Relaxed point defects in La6WO12 (R-3)

Each is one defect in a periodic cell, named by the atoms that it adds and removes. Nearby atoms may have rearranged, and its site needn't be the most stable one. Unless it was free, the lattice is the bulk crystal's, which may come from another functional.

One interstitial Ag atom (AgLa18O36W3, atomic moments summing to 0.9 μB), loosely relaxed in r2SCAN:
58
Lattice="0 0 -9.9355 5.1528 -8.925 0 -5.1528 -8.925 0" pbc="T T T"
La -1.578 -10.009 -9.775
La -0.805 -14.145 -9.724
La 2.394 -11.438 -9.737
O 0.76 -9.864 -9.271
O 1.389 -13.577 -9.246
O -2.171 -12.205 -9.248
O -3.551 -8.566 -8.908
O 4.061 -7.704 -8.915
O -0.488 -1.548 -8.891
O 1.12 -7.269 -7.808
O -1.7 -6.403 -7.78
O 0.465 -4.404 -7.733
O -0.76 -13.899 -7.363
O 2.121 -11.506 -7.363
O -1.365 -10.182 -7.351
W -0.029 -6.034 -6.882
La 1.592 -13.72 -6.804
La -2.381 -12.334 -6.826
La 0.818 -9.588 -6.834
La -2.751 -8.494 -6.49
La 3.643 -7.073 -6.486
La -0.869 -2.236 -6.463
O 0.822 -15.802 -5.921
O -3.798 -10.637 -5.899
O 2.983 -9.244 -5.909
O 1.917 -5.652 -5.798
O -1.396 -4.593 -5.735
O -0.477 -7.465 -5.639
Ag 0.476 -4.578 -4.608
O -1.607 -12.233 -4.35
O 0.471 -10.294 -4.379
O 1.084 -13.057 -4.307
O -2.956 -8.563 -4.043
O 3.87 -7.262 -3.997
O -0.796 -2.015 -3.991
La 0.888 -15.576 -3.532
La -3.574 -10.718 -3.477
La 2.762 -9.311 -3.514
W -0.049 -11.815 -3.313
La -0.794 -8.134 -3.18
La -1.838 -3.951 -3.065
La 2.62 -5.555 -3.023
O 1.407 -7.591 -2.634
O -2.132 -6.211 -2.643
O 0.842 -3.935 -2.61
O -1.166 -10.613 -2.284
O -0.478 -13.366 -2.184
O 1.549 -11.42 -2.219
O 0.509 -16.294 -1.102
O -4.044 -10.147 -1.071
O 3.558 -9.276 -1.077
O -0.788 -7.952 -0.772
O 2.187 -5.617 -0.684
O -1.382 -4.202 -0.731
La 1.573 -7.825 -0.217
La -2.408 -6.37 -0.207
La 0.827 -3.664 -0.212
W 0 -17.84 -0.026

One interstitial Ag atom (AgLa48O96W8, charge +1), relaxed in r2SCAN:
153
Lattice="10.3057 5.95 6.6237 -10.3057 5.95 6.6237 0 -11.9 6.6237" pbc="T T T"
W 0 0 0.006
La -0.835 -2.417 3.424
La 2.511 0.487 3.424
La -1.677 1.931 3.425
O 1.365 -1.705 4.011
O -2.16 -0.33 4.01
O 0.794 2.034 4.011
O -1.117 -4.756 4.368
O 4.678 1.411 4.369
O -3.562 3.346 4.369
Ag -0.001 0 4.968
O 3.562 -3.345 5.567
O -4.677 -1.412 5.566
O 1.116 4.756 5.567
O -0.795 -2.034 5.926
O 2.159 0.33 5.926
O -1.366 1.706 5.925
La 1.676 -1.932 6.511
La -2.511 -0.486 6.512
La 0.835 2.417 6.511
La -0.823 -8.227 6.793
La 2.398 -5.552 6.811
La -1.552 -4.087 6.798
La -6.009 0.699 6.808
La 4.316 0.7 6.797
La -2.764 3.387 6.798
La 7.536 3.401 6.791
La -6.714 4.826 6.792
La 3.608 4.851 6.805
O 1.366 -7.656 7.337
O -2.152 -6.271 7.323
O 0.805 -3.93 7.335
O -3.806 1.267 7.335
O 6.507 1.272 7.322
O -7.314 2.645 7.337
O 3 2.661 7.334
O -4.354 4.999 7.324
O 5.947 5.01 7.336
O -1.113 -10.683 7.687
O 4.669 -4.54 7.682
O -3.552 -2.603 7.672
O -6.267 -1.773 7.681
O 4.032 -1.774 7.672
O -0.479 4.379 7.673
O 9.808 4.378 7.688
O -8.695 6.305 7.688
O 1.598 6.312 7.681
O 3.552 -9.297 8.887
O -4.668 -7.36 8.877
O 1.113 -1.216 8.872
O -1.61 -0.355 8.871
O 8.708 -0.363 8.877
O -9.827 1.572 8.887
O 0.498 1.572 8.871
O -4.039 7.722 8.878
O 6.274 7.724 8.887
O -0.807 -7.969 9.225
O 2.151 -5.629 9.238
O -1.367 -4.243 9.223
O 4.358 0.939 9.221
O -5.951 0.951 9.236
O -2.991 3.305 9.222
O 7.305 3.287 9.224
O -6.498 4.683 9.225
O 3.799 4.678 9.234
La -2.401 -6.346 9.75
La 6.696 1.095 9.747
La -4.295 5.25 9.75
La 1.551 -7.813 9.762
La 0.823 -3.673 9.767
La -3.591 1.123 9.767
La 2.77 2.549 9.767
La -7.542 2.563 9.762
La 5.99 5.25 9.761
W 0 0.001 9.93
La -5.985 -5.257 10.115
La 4.324 -5.257 10.115
La 7.546 -2.554 10.115
La -2.757 -2.541 10.116
La -6.715 -1.117 10.115
La 3.58 -1.115 10.116
La -0.823 3.658 10.117
La 2.391 6.373 10.115
La -1.56 7.813 10.115
O -3.791 -4.663 10.641
O 6.519 -4.676 10.644
O -7.309 -3.308 10.644
O 2.992 -3.308 10.64
O 5.935 -0.952 10.64
O -4.361 -0.936 10.641
O 1.37 4.245 10.64
O -2.142 5.616 10.641
O 0.79 7.983 10.644
O -6.275 -7.714 10.99
O 4.051 -7.721 10.993
O -0.489 -1.559 10.985
O 9.818 -1.575 10.991
O -8.713 0.352 10.995
O 1.595 0.357 10.985
O -1.107 1.205 10.985
O 4.66 7.37 10.995
O -3.544 9.291 10.99
O -1.593 -6.302 12.188
O 8.71 -6.307 12.198
O -9.816 -4.39 12.198
O 0.488 -4.375 12.192
O -4.031 1.765 12.193
O 6.254 1.771 12.188
O 3.544 2.609 12.192
O -4.66 4.53 12.187
O 1.107 10.696 12.198
O -5.945 -5.013 12.543
O 4.37 -4.999 12.543
O -2.996 -2.642 12.539
O 7.314 -2.642 12.543
O -6.515 -1.285 12.543
O 3.786 -1.274 12.539
O -0.79 3.917 12.539
O 2.142 6.285 12.542
O -1.37 7.655 12.542
La -3.591 -4.834 13.068
La 6.726 -4.836 13.066
La -7.549 -3.407 13.067
La 2.759 -3.396 13.068
La -4.319 -0.693 13.068
La 5.982 -0.693 13.067
La 1.56 4.088 13.068
La -2.391 5.527 13.068
La 0.823 8.242 13.066
W -0.003 -5.928 13.249
W -5.132 2.967 13.249
W 5.135 2.961 13.248
La -0.828 -2.278 13.425
La 2.387 0.42 13.426
La -1.558 1.858 13.425
O 1.364 -1.7 13.955
O -2.153 -0.331 13.953
O 0.79 2.031 13.954
O -1.111 -4.741 14.306
O 4.661 1.409 14.306
O -3.55 3.333 14.306
O 3.55 -3.333 15.5
O -4.661 -1.409 15.5
O 1.111 4.741 15.501
O -0.791 -2.03 15.852
O 2.154 0.331 15.853
O -1.364 1.701 15.852
La 1.558 -1.858 16.381
La -2.388 -0.42 16.381
La 0.83 2.278 16.381
W -5.135 -2.962 16.557
W 5.132 -2.967 16.558
W 0.003 5.928 16.558

One interstitial Ag atom (AgLa48O96W8, charge +2, atomic moments summing to 0.9 μB), relaxed in r2SCAN:
153
Lattice="10.3057 5.95 6.6237 -10.3057 5.95 6.6237 0 -11.9 6.6237" pbc="T T T"
La -0.781 -2.453 3.37
La 2.522 0.46 3.372
La -1.733 1.969 3.415
O 1.401 -1.726 3.988
O -2.02 -0.335 4.028
O 0.689 1.911 4.021
O -1.093 -4.735 4.371
O 4.65 1.397 4.371
O -3.58 3.365 4.371
Ag 0 0 4.968
O 3.58 -3.365 5.563
O -4.65 -1.396 5.564
O 1.093 4.735 5.564
O -0.689 -1.91 5.915
O 2.02 0.335 5.907
O -1.401 1.727 5.947
La 1.733 -1.968 6.52
La -2.522 -0.459 6.563
La 0.78 2.452 6.567
La -0.819 -8.225 6.786
La 2.393 -5.578 6.816
La -1.55 -4.068 6.785
La -6.012 0.694 6.804
La 4.299 0.708 6.79
La -2.788 3.405 6.806
La 7.536 3.406 6.784
La -6.708 4.821 6.776
La 3.616 4.848 6.813
O -2.129 -6.231 7.305
O 0.795 -3.933 7.324
O -3.815 1.275 7.348
O 6.467 1.277 7.307
O -7.308 2.641 7.323
O 2.984 2.649 7.33
O -4.363 5.019 7.331
O 1.369 -7.677 7.355
O 5.955 5.019 7.352
O -1.116 -10.683 7.682
O 4.66 -4.534 7.694
O -3.529 -2.595 7.663
O -6.253 -1.774 7.674
O 4.029 -1.764 7.663
O -0.496 4.39 7.685
O 9.814 4.369 7.673
O -8.689 6.303 7.675
O 1.603 6.298 7.672
O 3.529 -9.304 8.896
O -4.66 -7.365 8.865
O 1.116 -1.217 8.877
O -1.616 -0.352 8.883
O 8.703 -0.348 8.887
O -9.81 1.56 8.874
O 0.492 1.582 8.887
O -4.053 7.724 8.885
O 6.277 7.714 8.896
O -0.796 -7.967 9.235
O -1.369 -4.223 9.205
O -5.942 0.932 9.228
O 4.351 0.931 9.207
O -2.997 3.31 9.235
O 7.322 3.301 9.229
O -6.49 4.676 9.21
O 2.129 -5.669 9.255
O 3.839 4.674 9.252
La -2.393 -6.322 9.743
La 6.69 1.102 9.746
La 1.55 -7.832 9.775
La 0.819 -3.675 9.773
La -3.598 1.13 9.783
La -7.518 2.546 9.753
La 2.771 2.544 9.775
La 6.006 5.242 9.769
La -4.294 5.257 9.755
W 5.16 -8.915 9.94
W 0.007 -0.004 9.941
La -5.983 -5.252 10.11
La 4.318 -5.265 10.12
La 7.544 -2.555 10.118
La -2.76 -2.532 10.119
La -6.708 -1.123 10.117
La 3.587 -1.125 10.115
La -0.826 3.662 10.128
La 2.393 6.37 10.111
La -1.557 7.811 10.119
O -3.787 -4.659 10.637
O 6.512 -4.673 10.647
O -7.309 -3.312 10.639
O 2.989 -3.318 10.631
O 5.941 -0.942 10.64
O 1.375 4.243 10.633
O 0.791 7.979 10.635
O -4.363 -0.934 10.651
O -2.143 5.62 10.65
O -6.287 -7.71 10.974
O 4.034 -7.73 11.002
O -0.484 -1.563 10.988
O 9.817 -1.575 10.989
O -8.71 0.341 10.998
O 1.603 0.357 10.986
O -1.099 1.196 10.998
O 4.662 7.373 10.991
O -3.564 9.285 10.999
O -1.596 -6.29 12.185
O 8.703 -6.307 12.197
O -9.822 -4.386 12.195
O 0.489 -4.375 12.194
O -4.019 1.761 12.208
O 6.271 1.78 12.18
O 3.565 2.615 12.184
O -4.662 4.527 12.191
O 1.1 10.704 12.185
O -5.943 -5.015 12.531
O 4.365 -5.008 12.543
O -2.996 -2.638 12.543
O -6.518 -1.29 12.545
O 3.794 -1.277 12.536
O -0.79 3.921 12.547
O 2.143 6.28 12.532
O -1.374 7.657 12.549
O 7.318 -2.632 12.551
La -3.598 -4.826 13.065
La 6.719 -4.825 13.068
La -7.545 -3.418 13.063
La 2.763 -3.396 13.064
La -4.322 -0.698 13.073
La 5.988 -0.685 13.062
La 1.557 4.089 13.063
La -2.393 5.53 13.071
La 0.826 8.238 13.055
W -0.011 -5.92 13.248
W 10.299 -5.946 13.242
W 5.146 2.965 13.243
W -5.119 2.961 13.252
La -0.832 -2.27 13.432
La 2.391 0.415 13.425
La -1.551 1.854 13.43
O 1.364 -1.699 13.951
O -2.16 -0.33 13.963
O 0.797 2.029 13.95
O -1.109 -4.737 14.309
O 4.683 1.417 14.301
O -3.549 3.335 14.314
O 3.549 -3.335 15.492
O -4.683 -1.416 15.505
O 1.109 4.738 15.497
O 2.161 0.33 15.843
O -0.796 -2.029 15.856
O -1.363 1.699 15.856
La 1.551 -1.854 16.376
La -2.391 -0.415 16.382
La 0.833 2.27 16.375
W 5.12 -2.961 16.554
W 0.011 5.92 16.558

One interstitial Fe atom (FeLa18O36W3, charge +2, atomic moments summing to 3.9 μB), relaxed in r2SCAN:
58
Lattice="0 0 -9.9355 5.1528 -8.925 0 -5.1528 -8.925 0" pbc="T T T"
La -0.829 -14.169 -9.759
La 2.38 -11.491 -9.761
La -1.55 -10.048 -9.771
O 1.365 -13.622 -9.197
O -2.166 -12.229 -9.209
O 0.809 -9.868 -9.209
O -3.543 -8.565 -8.888
O 4.025 -7.707 -8.901
O -0.501 -1.574 -8.885
O 1.093 -7.158 -7.663
O -1.621 -6.301 -7.658
O 0.486 -4.38 -7.675
O -0.801 -13.91 -7.283
O 2.141 -11.634 -7.291
O -1.314 -10.201 -7.318
La 1.512 -13.807 -6.797
La -2.389 -12.252 -6.801
La 0.893 -9.671 -6.803
La -2.62 -8.435 -6.556
La 3.408 -6.998 -6.563
W -0.013 -5.932 -6.598
La -0.801 -2.379 -6.555
O 0.608 -16.125 -5.936
O -3.829 -10.455 -5.941
O 3.175 -9.265 -5.94
O 1.575 -5.576 -5.55
O -1.112 -4.722 -5.558
O -0.493 -7.487 -5.542
Fe -0.002 -0.003 -4.968
O 1.11 -13.132 -4.377
O -1.578 -12.278 -4.385
O 0.491 -10.366 -4.394
O -3.176 -8.589 -3.995
O 3.826 -7.399 -3.995
O -0.61 -1.728 -3.999
La 0.797 -15.475 -3.38
La -3.41 -10.856 -3.372
La 2.616 -9.419 -3.38
W 0.011 -11.921 -3.337
La -0.894 -8.181 -3.133
La 2.387 -5.602 -3.136
La -1.514 -4.046 -3.137
O 0.799 -3.943 -2.651
O 1.312 -7.652 -2.616
O -2.144 -6.22 -2.643
O -0.489 -13.473 -2.26
O 1.618 -11.552 -2.276
O -1.095 -10.694 -2.272
O 0.499 -16.279 -1.05
O -4.027 -10.147 -1.034
O 3.542 -9.288 -1.047
O -0.812 -7.985 -0.725
O 2.164 -5.625 -0.726
O -1.367 -4.231 -0.737
La 1.548 -7.804 -0.163
La -2.384 -6.362 -0.173
La 0.827 -3.684 -0.175
W -0.002 -0.002 0

One interstitial Fe atom (FeLa18O36W3, charge +4, atomic moments summing to 3.8 μB), loosely relaxed in r2SCAN:
58
Lattice="0 0 -9.9355 5.1528 -8.925 0 -5.1528 -8.925 0" pbc="T T T"
W 0.002 -17.842 -9.924
La 2.383 -11.48 -9.757
La -1.527 -10.05 -9.772
La -0.823 -14.153 -9.734
O -2.159 -12.222 -9.164
O 0.818 -9.855 -9.164
O 1.375 -13.592 -9.146
O -3.533 -8.558 -8.881
O 4.021 -7.716 -8.88
O -0.484 -1.592 -8.9
O 0.498 -4.424 -7.687
O 1.079 -7.195 -7.633
O -1.645 -6.297 -7.642
O -1.271 -10.186 -7.271
O -0.771 -13.933 -7.22
O 2.18 -11.587 -7.22
La 1.547 -13.752 -6.781
La -2.349 -12.251 -6.781
La 0.884 -9.658 -6.789
La -2.621 -8.429 -6.636
La 3.369 -6.973 -6.592
W -0.025 -5.952 -6.576
La -0.708 -2.477 -6.648
O 0.491 -16.336 -5.936
O -3.818 -10.452 -5.946
O 3.569 -9.243 -5.899
O -1.116 -4.718 -5.561
O -0.534 -7.504 -5.535
O 1.548 -5.59 -5.536
Fe 0.003 -17.841 -4.957
O -1.543 -12.244 -4.371
O 0.539 -10.328 -4.37
O 1.122 -13.115 -4.344
O -3.563 -8.59 -4.015
O 3.821 -7.38 -3.966
O -0.487 -1.496 -3.978
La 0.712 -15.358 -3.263
W 0.03 -11.881 -3.329
La -3.365 -10.859 -3.32
La 2.626 -9.403 -3.272
La -0.88 -8.174 -3.115
La 2.353 -5.585 -3.126
La -1.541 -4.081 -3.124
O -2.176 -6.245 -2.684
O 0.777 -3.9 -2.688
O 1.275 -7.648 -2.631
O 1.65 -11.535 -2.263
O -1.075 -10.638 -2.274
O -0.493 -13.409 -2.219
O 0.489 -16.241 -1.012
O -4.016 -10.117 -1.032
O 3.537 -9.275 -1.03
O -1.371 -4.241 -0.757
O -0.813 -7.977 -0.738
O 2.164 -5.608 -0.74
La 0.827 -3.679 -0.173
La 1.53 -7.779 -0.134
La -2.378 -6.352 -0.147

One interstitial Fe atom (FeLa18O36W3, atomic moments summing to 1.9 μB), loosely relaxed in r2SCAN:
58
Lattice="0 0 -9.9355 5.1528 -8.925 0 -5.1528 -8.925 0" pbc="T T T"
W -5.14 -8.927 -9.925
La -0.807 -14.168 -9.781
La 2.399 -11.475 -9.767
La -1.556 -10.031 -9.786
O 1.414 -13.589 -9.252
O -2.113 -12.218 -9.218
O 0.85 -9.845 -9.223
O -3.552 -8.572 -8.862
O 4.051 -7.707 -8.91
O -0.539 -1.552 -8.851
O -1.516 -6.283 -7.763
O 1.178 -7.07 -7.74
O 0.527 -4.31 -7.669
O -0.731 -13.962 -7.37
O -1.323 -10.161 -7.359
O 1.964 -11.618 -6.957
La 1.639 -13.962 -6.913
La 0.804 -9.354 -6.895
La -2.265 -12.298 -6.773
W 0.046 -5.877 -6.647
La 3.61 -7.045 -6.462
La -2.756 -8.562 -6.433
La -0.805 -2.261 -6.425
O 0.788 -15.902 -5.95
O 3.019 -9.232 -5.961
O -3.752 -10.659 -5.927
O -0.467 -7.477 -5.638
O 1.634 -5.582 -5.589
O -1.081 -4.735 -5.592
Fe 1.175 -11.657 -5.107
O 1.205 -13.347 -4.384
O 0.492 -10.098 -4.389
O -1.682 -12.283 -4.287
O -2.953 -8.604 -4.027
O 3.801 -7.212 -4.04
O -0.738 -2.005 -4.025
La 0.849 -15.607 -3.496
La -3.546 -10.794 -3.466
La 2.824 -9.308 -3.502
W -0.035 -11.918 -3.201
La -0.776 -8.215 -3.16
La 2.428 -5.491 -3.144
La -1.537 -4.071 -3.125
O 1.411 -7.632 -2.611
O -2.118 -6.266 -2.617
O 0.794 -3.92 -2.587
O -0.492 -13.57 -2.236
O -1.154 -10.62 -2.239
O 1.585 -11.571 -2.139
O 0.529 -16.326 -1.071
O 3.578 -9.297 -1.071
O -4.022 -10.168 -1.009
O -0.752 -7.975 -0.721
O 2.177 -5.598 -0.701
O -1.344 -4.228 -0.7
La 1.612 -7.791 -0.23
La -2.346 -6.373 -0.233
La 0.855 -3.667 -0.163

One interstitial Fe atom (FeLa18O36W3, charge -2, atomic moments summing to 1.9 μB), loosely relaxed in r2SCAN:
58
Lattice="0 0 -9.9355 5.1528 -8.925 0 -5.1528 -8.925 0" pbc="T T T"
La 2.295 -11.511 -9.714
La -0.869 -13.963 -9.633
La -1.549 -9.994 -9.616
Fe 0.27 -16.959 -9.166
O 1.372 -13.641 -9.111
O 0.791 -9.823 -9.062
O -0.608 -1.839 -9.056
O -2.21 -12.181 -9.039
O 3.8 -7.223 -8.777
O -3.12 -8.336 -8.708
O 1.106 -7.116 -7.56
O -1.538 -6.229 -7.586
O 0.509 -4.332 -7.57
O -0.734 -13.776 -7.15
O 2.13 -11.563 -7.22
O -1.316 -10.203 -7.164
La 1.575 -13.752 -6.681
La 0.865 -9.604 -6.701
La -2.401 -12.258 -6.649
W 0.021 -5.9 -6.508
La -0.825 -2.256 -6.488
La -2.651 -8.445 -6.361
La 3.547 -6.938 -6.407
O -3.829 -10.533 -5.904
O 3.061 -9.182 -5.937
O 0.806 -15.834 -5.812
O 1.618 -5.481 -5.482
O -1.137 -4.737 -5.485
O -0.422 -7.452 -5.431
O 1.086 -13.14 -4.31
O 0.523 -10.368 -4.288
O -1.634 -12.211 -4.225
O -0.918 -2.156 -4.137
O -2.821 -8.64 -4.011
O 3.715 -7.077 -4.048
La 0.796 -15.758 -3.456
La -3.754 -10.726 -3.461
La 2.876 -9.263 -3.465
W 0.02 -11.918 -3.225
La 2.403 -5.443 -3.062
La -1.631 -4.127 -3.083
La -0.762 -8.275 -3.009
O 1.398 -7.599 -2.563
O 0.714 -3.916 -2.593
O 5.131 -8.931 -2.512
O -2.25 -6.346 -2.49
O -0.477 -13.526 -2.177
O 1.624 -11.665 -2.189
O -0.95 -10.711 -2.089
O 3.041 -9.415 -0.96
O -3.658 -10.452 -0.948
O 2.177 -5.556 -0.669
O -1.392 -4.275 -0.66
W -0.197 -0.618 -0.683
O -0.73 -7.962 -0.639
La 1.599 -7.747 -0.067
La 0.797 -3.722 -0.101
La -2.278 -6.337 -0.046

One interstitial Fe atom (FeLa18O36W3, charge -1, atomic moments summing to 1 μB), loosely relaxed in r2SCAN:
58
Lattice="0 0 -9.9355 5.1528 -8.925 0 -5.1528 -8.925 0" pbc="T T T"
La -0.877 -13.948 -9.656
La 2.257 -11.537 -9.707
La -1.534 -10.003 -9.634
Fe 0.278 -16.949 -9.171
O 1.366 -13.683 -9.117
O 0.783 -9.829 -9.063
O -0.615 -1.877 -9.106
O -2.208 -12.18 -9.044
O -3.156 -8.313 -8.78
O 3.841 -7.253 -8.836
O 1.118 -7.106 -7.574
O -1.538 -6.245 -7.59
O 0.499 -4.326 -7.563
O -0.751 -13.79 -7.17
O 2.128 -11.571 -7.23
O -1.321 -10.197 -7.188
La 1.567 -13.757 -6.685
La 0.87 -9.608 -6.688
La -2.407 -12.253 -6.64
W 0.021 -5.902 -6.508
La -2.642 -8.457 -6.368
La 3.519 -6.944 -6.408
La -0.84 -2.273 -6.449
O 0.788 -15.861 -5.869
O -3.843 -10.532 -5.89
O 3.066 -9.193 -5.923
O 1.616 -5.485 -5.482
O -1.137 -4.734 -5.483
O -0.422 -7.456 -5.44
O 1.075 -13.144 -4.321
O 0.524 -10.365 -4.286
O -1.637 -12.208 -4.229
O 3.733 -7.071 -4.06
O -0.89 -2.122 -4.079
O -2.834 -8.617 -4.029
La 0.812 -15.719 -3.483
La -3.731 -10.704 -3.439
La 2.894 -9.235 -3.448
W 0.016 -11.912 -3.232
La 2.402 -5.428 -3.071
La -1.634 -4.132 -3.093
La -0.755 -8.274 -3.03
O 1.407 -7.601 -2.553
O 0.72 -3.9 -2.574
O -2.242 -6.343 -2.483
O -0.003 -17.779 -2.39
O -0.485 -13.519 -2.18
O 1.616 -11.667 -2.19
O -0.97 -10.705 -2.096
O -3.719 -10.474 -0.906
O 3.072 -9.466 -0.928
O -0.716 -7.971 -0.651
O 2.178 -5.575 -0.669
O -1.391 -4.241 -0.679
W -0.189 -0.585 -0.569
La 1.588 -7.761 -0.074
La -2.23 -6.32 -0.06
La 0.814 -3.767 -0.08

One interstitial Fe atom (FeLa18O36W3, charge +1, atomic moments summing to 3 μB), loosely relaxed in r2SCAN:
58
Lattice="0 0 -9.9355 5.1528 -8.925 0 -5.1528 -8.925 0" pbc="T T T"
W 0.002 -17.838 -9.926
La -0.83 -14.162 -9.746
La 2.39 -11.471 -9.747
La -1.56 -10.027 -9.75
O 1.365 -13.604 -9.204
O -2.162 -12.21 -9.207
O 0.802 -9.852 -9.208
O -3.542 -8.555 -8.874
O 4.039 -7.696 -8.878
O -0.495 -1.559 -8.874
O 1.111 -7.151 -7.655
O -1.603 -6.295 -7.658
O 0.498 -4.376 -7.662
O -0.8 -13.879 -7.302
O 2.127 -11.593 -7.305
O -1.321 -10.193 -7.307
La 1.526 -13.777 -6.78
La -2.389 -12.254 -6.788
La 0.877 -9.634 -6.787
W 0.002 -5.938 -6.595
La -2.669 -8.431 -6.503
La 3.492 -7.006 -6.504
La -0.824 -2.372 -6.507
O 0.696 -15.925 -5.913
O -3.837 -10.48 -5.911
O 3.144 -9.267 -5.917
O -0.486 -7.492 -5.536
O 1.588 -5.575 -5.537
O -1.109 -4.735 -5.545
Fe 0.002 -17.838 -4.959
O 1.114 -13.09 -4.367
O -1.582 -12.25 -4.377
O 0.491 -10.333 -4.377
O -3.139 -8.561 -4
O 3.841 -7.346 -4.007
O -0.692 -1.902 -4.005
La 0.828 -15.455 -3.41
La -3.489 -10.823 -3.412
La 2.674 -9.394 -3.412
W 0.003 -11.887 -3.318
La -0.872 -8.19 -3.128
La 2.395 -5.572 -3.126
La -1.523 -4.049 -3.131
O 1.326 -7.632 -2.605
O -2.124 -6.233 -2.607
O 0.804 -3.948 -2.61
O -0.493 -13.449 -2.251
O 1.608 -11.529 -2.254
O -1.107 -10.674 -2.259
O 0.499 -16.266 -1.042
O -4.034 -10.129 -1.038
O 3.546 -9.271 -1.042
O -0.796 -7.974 -0.706
O 2.166 -5.614 -0.706
O -1.361 -4.223 -0.707
La 1.566 -7.798 -0.164
La -2.385 -6.356 -0.165
La 0.833 -3.662 -0.167

One interstitial Fe atom (FeLa18O36W3, charge +3, atomic moments summing to 4.8 μB), relaxed in r2SCAN:
58
Lattice="0 0 -9.9355 5.1528 -8.925 0 -5.1528 -8.925 0" pbc="T T T"
W 0.002 -17.838 -9.927
La -0.826 -14.143 -9.751
La 2.376 -11.479 -9.753
La -1.541 -10.035 -9.758
O 1.368 -13.606 -9.172
O -2.167 -12.208 -9.178
O 0.806 -9.851 -9.173
O -3.531 -8.548 -8.89
O 4.029 -7.691 -8.891
O -0.492 -1.571 -8.885
O 1.1 -7.168 -7.652
O -1.607 -6.277 -7.659
O 0.513 -4.381 -7.661
O -0.814 -13.876 -7.256
O 2.138 -11.605 -7.258
O -1.31 -10.183 -7.264
La 1.499 -13.784 -6.784
La -2.383 -12.228 -6.785
La 0.896 -9.649 -6.785
La -2.617 -8.375 -6.602
La 3.418 -6.983 -6.597
W 0.001 -5.938 -6.582
La -0.791 -2.447 -6.597
O 0.595 -16.119 -5.948
O -3.935 -10.311 -5.95
O 3.364 -9.257 -5.949
O -0.498 -7.492 -5.541
O 1.588 -5.594 -5.537
O -1.099 -4.733 -5.545
Fe 0.003 -17.837 -4.958
O 1.104 -13.093 -4.369
O -1.583 -12.232 -4.376
O 0.503 -10.334 -4.374
O -3.359 -8.568 -3.967
O 3.939 -7.514 -3.967
O -0.59 -1.706 -3.969
La 0.796 -15.378 -3.317
W 0.004 -11.888 -3.332
La -3.414 -10.843 -3.319
La 2.621 -9.451 -3.314
La -0.891 -8.176 -3.127
La 2.387 -5.597 -3.127
La -1.494 -4.042 -3.129
O -2.133 -6.22 -2.654
O 0.818 -3.95 -2.657
O 1.315 -7.643 -2.647
O -0.509 -13.444 -2.253
O 1.611 -11.549 -2.255
O -1.096 -10.658 -2.263
O 0.496 -16.256 -1.032
O -4.024 -10.134 -1.026
O 3.536 -9.279 -1.028
O -0.802 -7.975 -0.737
O 2.172 -5.618 -0.732
O -1.363 -4.22 -0.739
La 1.547 -7.794 -0.156
La -2.375 -6.348 -0.161
La 0.832 -3.681 -0.163

One interstitial Mg atom (La18MgO36W3, charge +2), loosely relaxed in r2SCAN:
58
Lattice="0 0 -9.9355 5.1528 -8.925 0 -5.1528 -8.925 0" pbc="T T T"
W -0.001 -0.002 -9.934
La -0.837 -14.169 -9.759
La 2.382 -11.488 -9.758
La -1.556 -10.043 -9.761
O 1.361 -13.625 -9.199
O -2.168 -12.221 -9.201
O 0.803 -9.863 -9.199
O -3.54 -8.564 -8.891
O 4.029 -7.706 -8.895
O -0.498 -1.58 -8.888
O 1.106 -7.166 -7.664
O -1.604 -6.307 -7.669
O 0.496 -4.387 -7.669
O -0.818 -13.887 -7.291
O 2.128 -11.622 -7.297
O -1.312 -10.197 -7.298
La 1.497 -13.81 -6.788
La -2.396 -12.235 -6.792
La 0.907 -9.66 -6.791
La -2.629 -8.411 -6.561
La 3.441 -6.998 -6.564
W 0 -5.952 -6.598
La -0.817 -2.441 -6.567
O 0.642 -16.047 -5.958
O -3.907 -10.396 -5.954
O 3.255 -9.272 -5.957
O -1.105 -4.749 -5.553
O -0.492 -7.502 -5.546
O 1.587 -5.597 -5.546
Mg -0.001 -0.003 -4.971
O 1.102 -13.104 -4.383
O -1.589 -12.255 -4.388
O 0.49 -10.35 -4.389
O -3.258 -8.581 -3.977
O 3.903 -7.457 -3.982
O -0.644 -1.808 -3.977
La 0.814 -15.412 -3.369
La -3.443 -10.855 -3.368
La 2.628 -9.442 -3.371
W -0.002 -11.902 -3.337
La -0.911 -8.194 -3.145
La 2.396 -5.618 -3.141
La -1.5 -4.044 -3.147
O 1.309 -7.655 -2.636
O -2.131 -6.231 -2.638
O 0.815 -3.967 -2.644
O -0.498 -13.466 -2.266
O 1.603 -11.547 -2.267
O -1.107 -10.686 -2.27
O 0.494 -16.276 -1.047
O -4.032 -10.148 -1.04
O 3.535 -9.291 -1.043
O -0.806 -7.99 -0.736
O 2.166 -5.632 -0.733
O -1.362 -4.23 -0.735
La 1.556 -7.809 -0.175
La -2.384 -6.365 -0.179
La 0.834 -3.682 -0.176
